Relaxed point defects in ZnLi4Ge2Te3S4 (Cc)

Each is one defect in a periodic cell, named by the atoms that it adds and removes. Nearby atoms may have rearranged, and its site needn't be the most stable one. Unless it was free, the lattice is the bulk crystal's, which may come from another functional.

Ge in place of one Li atom (Ge9Li15S16Te12Zn4, charge +3), relaxed in r2SCAN+rVV10:
56
Lattice="-8.9045 3.538 -0.0103 0.4029 0 -10.4773 -8.9045 -10.6139 -0.0103" pbc="T T T"
Zn -8.328 -2.417 -10.462
Zn -8.353 -9.441 -10.349
S -5.35 -5.723 -10.24
S -5.299 1.171 -10.152
Li -13.706 -4.446 -9.682
Li -4.773 -1.12 -9.651
S -10.319 -8.471 -9.551
S -10.326 -1.133 -9.463
S -15.433 -6.096 -8.937
S -6.588 -2.509 -8.937
Ge -9.894 1.095 -8.938
Li -10.278 -6.02 -8.849
Ge -6.074 -4.654 -8.473
Ge -5.961 2.418 -8.495
S -11.888 -4.38 -8.088
S -2.74 -1.185 -8.112
Ge -10.957 -9.583 -7.753
Ge -11.167 -2.387 -7.581
Te -7.974 -5.955 -7.344
Te -7.899 1.08 -7.211
Li -6.947 -8.454 -6.871
Li -7.021 -1.604 -6.821
Te -12.984 -8.289 -6.671
Te -4.201 -4.512 -6.616
Li -12.294 -5.372 -5.907
Te -9.323 -9.251 -5.827
Te -9.394 -2.156 -5.771
Li -3.443 -1.962 -5.837
Zn -8.669 -4.629 -5.161
S -14.453 -4.919 -4.99
S -5.575 -1.311 -4.968
Zn -8.74 2.543 -4.955
Li -5.093 -6.163 -4.373
S -10.56 -5.707 -4.295
Li -5.058 0.914 -4.29
S -1.685 -2.188 -4.212
S -6.846 -4.567 -3.694
S -6.824 2.506 -3.673
Li -10.537 -8.06 -3.619
Li -10.547 -1.037 -3.579
Ge -15.131 -5.979 -3.204
Ge -6.303 -2.465 -3.237
S -12.171 -2.575 -2.812
S -3.227 0.957 -2.728
Ge -11.331 -4.574 -2.52
Ge -2.596 -1.105 -2.488
Te -8.203 -8.234 -2.107
Te -8.17 -1.07 -2.145
Li -7.288 -5.648 -1.581
Li -6.984 1.296 -1.628
Te -13.202 -6.065 -1.438
Te -4.371 -2.618 -1.419
Te -9.482 2.214 -0.668
Li -12.548 -8.686 -0.614
Te -9.658 -4.776 -0.556
Li -12.509 -1.693 -0.644

Ge in place of one Li atom (Ge9Li15S16Te12Zn4, charge +1), loosely relaxed in r2SCAN+rVV10:
56
Lattice="-8.9045 3.538 -0.0103 0.4029 0 -10.4773 -8.9045 -10.6139 -0.0103" pbc="T T T"
Zn -8.325 -2.661 -10.47
Zn -8.498 -9.441 -10.307
S -5.34 -5.801 -10.221
S -5.38 1.323 -10.156
S -10.278 -1.643 -9.687
Li -13.714 -4.526 -9.644
Li -4.839 -0.947 -9.614
S -10.402 -8.349 -9.48
S -6.56 -2.547 -8.969
S -15.536 -6.024 -8.931
Li -10.23 -5.996 -8.829
Ge -10.44 0.963 -8.811
Ge -5.99 -4.655 -8.462
Ge -6.073 2.491 -8.434
S -11.929 -4.543 -8.019
S -3.066 -0.754 -7.923
Ge -11.062 -2.55 -7.787
Ge -11.145 -9.349 -7.636
Te -7.898 -5.96 -7.329
Te -8.022 1.12 -7.31
Li -6.998 -1.474 -6.878
Li -6.998 -8.475 -6.83
Te -4.009 -4.493 -6.748
Te -13.118 -7.988 -6.594
Te -9.366 -2.212 -5.892
Te -9.381 -9.204 -5.79
Li -12.364 -5.351 -5.831
Li -3.423 -1.826 -5.792
Zn -8.641 -4.627 -5.16
Zn -8.741 2.52 -5.076
S -5.578 -1.272 -4.959
S -14.521 -4.859 -4.932
Li -5.004 -6.108 -4.439
S -10.552 -5.733 -4.326
Li -5.048 0.99 -4.31
S -1.676 -2.183 -4.186
S -6.771 -4.543 -3.734
Li -10.467 -1.062 -3.665
S -6.879 2.508 -3.656
Li -10.493 -8.076 -3.566
Ge -15.19 -5.988 -3.172
Ge -6.273 -2.427 -3.223
S -12.095 -2.604 -2.855
S -3.217 0.957 -2.715
Ge -11.303 -4.623 -2.526
Ge -2.489 -1.082 -2.407
Te -8.196 -1.149 -2.088
Te -8.192 -8.193 -2.039
Li -7.147 -5.686 -1.657
Li -7.209 1.345 -1.572
Te -13.211 -6.087 -1.452
Te -4.341 -2.566 -1.393
Li -12.544 -1.731 -0.707
Li -12.561 -8.697 -0.589
Te -9.567 -5.035 -0.643
Te -9.598 2.208 -0.484

Ge in place of one Li atom (Ge9Li15S16Te12Zn4, charge +2, atomic moments summing to 0.7 μB), loosely relaxed in r2SCAN+rVV10:
56
Lattice="-8.9045 3.538 -0.0103 0.4029 0 -10.4773 -8.9045 -10.6139 -0.0103" pbc="T T T"
Zn -8.313 -2.536 -10.464
Zn -8.436 -9.449 -10.311
S -5.342 -5.781 -10.233
S -5.331 1.26 -10.15
Li -13.705 -4.5 -9.658
S -10.295 -1.487 -9.607
Li -4.79 -1.018 -9.626
S -10.358 -8.393 -9.51
S -6.555 -2.527 -8.96
S -15.486 -6.057 -8.932
Ge -10.157 1.013 -8.88
Li -10.235 -6.014 -8.837
Ge -6.018 -4.656 -8.475
Ge -6.014 2.46 -8.457
S -11.914 -4.511 -8.038
S -2.894 -0.927 -8.017
Ge -11.042 -9.446 -7.683
Ge -11.099 -2.512 -7.709
Te -7.918 -5.951 -7.335
Te -7.955 1.098 -7.274
Li -6.999 -1.539 -6.853
Li -6.966 -8.461 -6.847
Te -4.062 -4.503 -6.715
Te -13.05 -8.129 -6.629
Li -12.323 -5.39 -5.854
Te -9.379 -2.195 -5.854
Te -9.348 -9.218 -5.81
Li -3.409 -1.886 -5.828
Zn -8.642 -4.626 -5.156
S -14.478 -4.881 -4.958
S -5.555 -1.302 -4.97
Zn -8.726 2.536 -5.032
Li -5.024 -6.12 -4.433
S -10.54 -5.728 -4.304
Li -5.048 0.949 -4.302
S -10.567 1.351 -4.218
S -6.789 -4.56 -3.718
S -6.844 2.515 -3.664
Li -10.506 -8.077 -3.594
Li -10.488 -1.052 -3.637
Ge -15.162 -5.974 -3.188
Ge -6.266 -2.451 -3.233
S -12.119 -2.588 -2.847
S -3.217 0.955 -2.723
Ge -11.307 -4.598 -2.526
Ge -2.513 -1.091 -2.45
Te -8.205 -8.219 -2.057
Te -8.168 -1.111 -2.117
Li -7.197 -5.673 -1.629
Li -7.086 1.321 -1.601
Te -13.205 -6.074 -1.446
Te -4.337 -2.585 -1.397
Li -12.538 -1.72 -0.693
Li -12.542 -8.692 -0.603
Te -9.592 -4.909 -0.603
Te -9.526 2.203 -0.56

Ge in place of one Zn atom (Ge9Li16S16Te12Zn3, charge +2), relaxed in r2SCAN+rVV10:
56
Lattice="-8.9045 3.538 -0.0103 0.4029 0 -10.4773 -8.9045 -10.6139 -0.0103" pbc="T T T"
Ge -8.486 -9.568 -10.418
Zn -8.469 -2.491 -10.352
S -5.359 -5.752 -10.206
S -5.345 1.268 -10.207
Li -13.702 -4.446 -9.65
Li -4.843 -1 -9.592
S -10.294 -8.485 -9.528
S -10.37 -1.361 -9.549
S -15.593 -6.087 -9.024
S -6.61 -2.529 -8.943
Li -10.283 -5.985 -8.773
Li -10.272 0.955 -8.772
Ge -6.045 -4.634 -8.441
Ge -6.081 2.325 -8.447
S -11.952 -4.469 -8.004
S -3.005 -0.991 -8.008
Ge -11.112 -9.618 -7.665
Ge -11.13 -2.445 -7.741
Te -7.954 -5.943 -7.306
Te -7.947 1.035 -7.264
Li -7.02 -8.449 -6.867
Te -12.964 -7.962 -6.791
Li -6.95 -1.508 -6.819
Te -4.115 -4.523 -6.659
Te -9.386 -2.158 -5.865
Te -9.358 -9.287 -5.836
Li -12.344 -5.246 -5.793
Li -3.435 -1.916 -5.832
Zn -8.646 -4.565 -5.141
Zn -8.66 2.445 -5.124
S -14.577 -4.853 -4.905
S -5.55 -1.286 -4.913
Li -5.052 -6.082 -4.381
Li -4.998 0.997 -4.414
S -10.543 -5.694 -4.28
S -10.548 1.353 -4.245
Li -10.529 -8.049 -3.674
S -6.812 -4.518 -3.676
S -6.814 2.482 -3.673
Li -10.502 -1.056 -3.642
Ge -15.104 -6.066 -3.165
Ge -6.261 -2.408 -3.171
S -12.132 -2.59 -2.808
S -3.187 1.001 -2.779
Ge -11.293 -4.582 -2.484
Ge -2.486 -1.047 -2.515
Te -8.186 -8.19 -2.054
Te -8.228 -1.157 -2.065
Li -7.215 -5.535 -1.555
Li -7.155 1.298 -1.628
Te -13.184 -6.07 -1.403
Te -4.312 -2.513 -1.38
Li -12.552 -8.72 -0.649
Li -12.533 -1.677 -0.649
Te -9.563 2.179 -0.589
Te -9.628 -4.919 -0.548

Ge in place of one Zn atom (Ge9Li16S16Te12Zn3, charge +1, atomic moments summing to 0.7 μB), loosely relaxed in r2SCAN+rVV10:
56
Lattice="-8.9045 3.538 -0.0103 0.4029 0 -10.4773 -8.9045 -10.6139 -0.0103" pbc="T T T"
Ge -8.48 -9.438 -10.426
Zn -8.47 -2.488 -10.363
S -5.367 -5.776 -10.194
S -5.364 1.268 -10.157
Li -13.718 -4.49 -9.636
Li -4.831 -1 -9.589
S -10.463 -8.428 -9.463
S -10.37 -1.363 -9.533
S -15.5 -6.105 -8.938
S -6.613 -2.531 -8.937
Li -10.282 -6.022 -8.807
Li -10.27 0.979 -8.791
Ge -6.06 -4.643 -8.437
Ge -6.05 2.365 -8.387
S -11.927 -4.485 -8.039
S -3.01 -0.996 -8.001
Ge -11.119 -2.466 -7.732
Ge -11.154 -9.597 -7.649
Te -7.965 -5.959 -7.305
Te -7.958 1.07 -7.276
Li -7.014 -8.47 -6.857
Li -6.979 -1.464 -6.828
Te -4.12 -4.541 -6.657
Te -13.01 -8.053 -6.635
Li -12.278 -5.358 -5.869
Te -9.39 -2.183 -5.851
Te -9.375 -9.288 -5.839
Li -3.445 -1.909 -5.84
Zn -8.647 -4.584 -5.134
Zn -8.658 2.451 -5.121
S -14.442 -4.873 -5.014
S -5.563 -1.284 -4.927
Li -5.041 -6.114 -4.391
Li -5.019 0.983 -4.355
S -10.541 -5.706 -4.279
S -10.561 1.353 -4.263
Li -10.532 -8.079 -3.682
S -6.797 -4.524 -3.693
S -6.816 2.514 -3.666
Li -10.489 -1.039 -3.629
Ge -15.104 -5.998 -3.255
Ge -6.267 -2.41 -3.182
S -12.127 -2.58 -2.8
S -3.188 0.975 -2.755
Ge -11.302 -4.587 -2.488
Ge -2.447 -1.068 -2.487
Te -8.135 -8.107 -2.243
Te -8.206 -1.12 -2.057
Li -7.194 -5.568 -1.584
Li -7.17 1.371 -1.588
Te -13.216 -6.068 -1.439
Te -4.322 -2.532 -1.399
Li -12.594 -8.728 -0.633
Te -9.602 -4.922 -0.564
Li -12.541 -1.676 -0.636
Te -9.573 2.2 -0.56

Zn in place of one Li atom (Ge16Li31S32Te24Zn9, charge +1), relaxed in r2SCAN+rVV10:
112
Lattice="0.4029 7.0759 -10.4773 0.4029 -7.0759 -10.4773 -17.8089 0 -0.0207" pbc="T T T"
S -15.092 1.011 -19.414
Li -9.874 0.978 -19.309
Ge -14.542 -1.109 -18.91
S -2.572 -0.904 -18.51
Ge -1.818 1.12 -18.123
Te -7.553 1.092 -17.777
Li -6.601 -1.452 -17.319
Li -15.493 2.055 -17.312
Te -12.589 -1.009 -17.152
Te -3.735 2.539 -17.09
Li -3.002 -1.899 -16.361
Te -8.994 -2.194 -16.285
Li -11.93 1.662 -16.324
Te -0.086 1.381 -16.246
Zn -17.15 -1.053 -15.621
Zn -8.251 2.459 -15.606
S -5.136 -1.349 -15.437
S -14.071 2.249 -15.429
Li -13.517 -2.567 -14.869
Li -4.647 0.932 -14.833
S -1.243 -2.171 -14.733
S -10.152 1.356 -14.749
S -6.396 -4.565 -14.164
S -15.296 -0.992 -14.18
S -6.396 2.519 -14.159
Li -1.182 -4.555 -14.083
Li -10.075 -1.016 -14.073
Li -1.186 2.54 -14.038
Ge -5.861 -2.45 -13.68
Ge -14.732 1.116 -13.667
Ge -5.849 4.634 -13.665
S -11.712 -2.578 -13.257
S -2.81 0.951 -13.236
S -11.686 4.5 -13.243
Ge -10.9 -4.596 -12.959
Ge -2.065 -1.089 -12.954
Ge -10.887 2.477 -12.954
Te -16.661 -4.657 -12.583
Te -16.66 2.425 -12.557
Te -7.75 -1.123 -12.545
Li -6.801 -5.662 -12.06
Li -15.625 -2.17 -12.125
Li -6.79 1.41 -12.059
Li -15.738 4.976 -12.054
Te -12.789 -6.084 -11.907
Te -3.917 -2.569 -11.885
Te -12.788 1.002 -11.907
Te -3.894 4.537 -11.893
Li -3.216 -5.192 -11.071
Li -12.124 -1.674 -11.096
Te -0.218 -1.35 -11.106
Li -3.24 1.875 -11.086
Li -12.128 5.397 -11.085
Te -9.198 -4.912 -11.045
Te -9.192 2.15 -11.04
Te -0.313 5.788 -11.006
Zn -17.339 -5.951 -10.376
Zn -8.452 -2.492 -10.373
Zn -17.316 1.09 -10.385
Zn -8.443 4.567 -10.364
S -5.345 -5.76 -10.171
S -14.268 -2.258 -10.188
S -5.341 1.242 -10.17
S -14.275 4.838 -10.192
Li -13.705 -4.531 -9.617
Li -4.808 -1.034 -9.614
Li -13.707 2.571 -9.625
Li -4.826 6.112 -9.609
S -1.45 -4.768 -9.451
S -10.354 -1.385 -9.507
S -1.435 2.133 -9.518
S -10.341 5.68 -9.511
S -6.599 -2.535 -8.916
Zn -1.119 -2.441 -8.875
S -15.488 1.003 -8.933
S -6.568 4.508 -8.929
Li -10.281 0.988 -8.825
Li -1.372 4.541 -8.823
Ge -6.065 -4.651 -8.418
Ge -14.915 -1.1 -8.443
Ge -6.049 2.388 -8.434
S -2.869 -1.098 -8.058
S -11.905 -4.53 -8.014
S -11.913 2.554 -8.013
Ge -11.1 -2.511 -7.721
Ge -2.138 1.005 -7.723
Ge -11.099 4.572 -7.718
Te -16.835 -2.439 -7.267
Te -7.958 1.092 -7.299
Te -16.866 4.661 -7.314
Li -7.029 -1.443 -6.822
Li -15.881 2.134 -6.847
Te -13.004 -1.034 -6.657
Te -4.074 2.426 -6.673
Li -12.335 1.658 -5.85
Te -9.411 -2.194 -5.801
Li -3.43 -1.911 -5.836
Te -0.457 1.34 -5.807
Zn -17.567 -1.053 -5.069
Zn -8.658 2.461 -5.132
S -5.563 -1.315 -4.947
S -14.469 2.228 -4.946
Li -13.905 -2.577 -4.341
Li -5.036 0.944 -4.344
S -10.559 1.358 -4.274
S -1.656 -2.162 -4.241
S -15.693 -1.024 -3.682
Li -10.465 -1.007 -3.582
Ge -15.134 1.094 -3.19
S -3.214 0.978 -2.759
Ge -2.419 -1.042 -2.448
Te -8.148 -1.128 -2.05

One interstitial Li atom (Ge16Li33S32Te24Zn8, charge +1), relaxed in r2SCAN+rVV10:
113
Lattice="0.4029 7.0759 -10.4773 0.4029 -7.0759 -10.4773 -17.8089 0 -0.0207" pbc="T T T"
Li -7.288 -0.044 -20.286
S -15.127 1.009 -19.415
Li -9.979 1.032 -19.26
Ge -14.557 -1.099 -18.917
S -2.586 -0.998 -18.45
Ge -1.79 1.029 -18.175
Te -7.577 1.12 -17.709
Li -6.582 -1.459 -17.291
Li -15.516 2.116 -17.32
Te -12.587 -0.984 -17.161
Te -3.686 2.519 -17.122
Te -8.986 -2.165 -16.278
Li -3.028 -1.879 -16.289
Te -0.097 1.355 -16.267
Li -11.97 1.677 -16.316
Zn -17.16 -1.073 -15.615
Zn -8.316 2.516 -15.513
S -5.165 -1.295 -15.407
S -14.093 2.239 -15.416
Li -13.531 -2.563 -14.851
Li -4.627 0.968 -14.825
S -1.25 -2.18 -14.728
S -10.192 1.357 -14.743
S -6.384 -4.539 -14.198
S -15.31 -1.013 -14.172
Li -10.084 -1.016 -14.064
S -6.416 2.536 -14.148
Li -1.187 -4.55 -14.044
Li -1.186 2.528 -14.048
Ge -5.838 -2.433 -13.655
Ge -14.787 1.105 -13.668
Ge -5.828 4.641 -13.647
S -11.706 -2.581 -13.243
S -2.814 0.949 -13.233
S -11.715 4.497 -13.238
Ge -10.946 -4.617 -12.958
Ge -1.994 -1.066 -12.934
Ge -10.964 2.458 -12.947
Te -16.674 -4.65 -12.54
Te -7.76 -1.129 -12.541
Te -16.685 2.422 -12.536
Li -6.852 -5.586 -12.139
Li -15.724 -2.112 -12.075
Li -6.804 1.399 -12.07
Li -15.716 4.956 -12.072
Te -12.82 -6.084 -11.893
Te -3.9 -2.55 -11.889
Te -12.842 0.99 -11.89
Te -3.878 4.517 -11.903
Li -3.332 -5.267 -11.07
Li -12.146 -1.668 -11.085
Li -3.225 1.843 -11.071
Te -9.234 2.068 -11.06
Li -12.114 5.422 -11.081
Te -9.238 -4.862 -11.01
Te -0.304 -1.374 -11.017
Te -0.306 5.706 -11.033
Zn -17.391 -6.018 -10.38
Zn -17.362 1.048 -10.37
Zn -8.496 4.428 -10.417
Zn -8.455 -2.444 -10.347
S -14.279 -2.223 -10.186
S -5.376 1.307 -10.178
S -14.255 4.858 -10.194
S -5.521 -5.891 -10.125
Li -13.77 -4.497 -9.616
Li -4.812 -0.967 -9.611
Li -13.747 2.582 -9.608
Li -4.724 6.008 -9.593
S -1.511 -4.933 -9.514
S -10.369 -1.369 -9.496
S -1.455 2.158 -9.496
S -10.287 5.71 -9.518
S -6.624 4.55 -8.96
S -6.586 -2.541 -8.928
S -15.514 1.013 -8.925
Li -1.395 -2.557 -8.811
Li -10.314 0.99 -8.799
Li -1.357 4.519 -8.806
Ge -6.064 -4.636 -8.359
Ge -14.97 -1.101 -8.429
Ge -6.048 2.426 -8.415
S -11.97 -4.478 -7.991
S -3.018 -0.973 -7.999
S -11.907 2.601 -8.023
Ge -11.147 -2.465 -7.701
Ge -2.203 1.044 -7.705
Ge -11.091 4.61 -7.709
Te -16.874 -2.426 -7.312
Te -7.972 1.127 -7.308
Te -16.849 4.647 -7.308
Li -7.01 -1.411 -6.842
Li -15.923 2.107 -6.828
Te -13.019 -0.971 -6.657
Te -4.097 2.541 -6.663
Li -12.341 1.692 -5.853
Te -9.4 -2.171 -5.822
Li -3.442 -1.861 -5.835
Te -0.511 1.358 -5.789
Zn -17.565 -1.066 -5.141
Zn -8.658 2.485 -5.134
S -5.591 -1.302 -4.934
S -14.479 2.237 -4.939
Li -13.944 -2.565 -4.367
Li -5.015 0.97 -4.382
S -1.662 -2.172 -4.264
S -10.554 1.37 -4.268
S -15.718 -1.009 -3.689
Li -10.521 -1.009 -3.62
Ge -15.178 1.104 -3.19
S -3.228 0.961 -2.756
Ge -2.399 -1.053 -2.471
Te -8.2 -1.149 -2.065
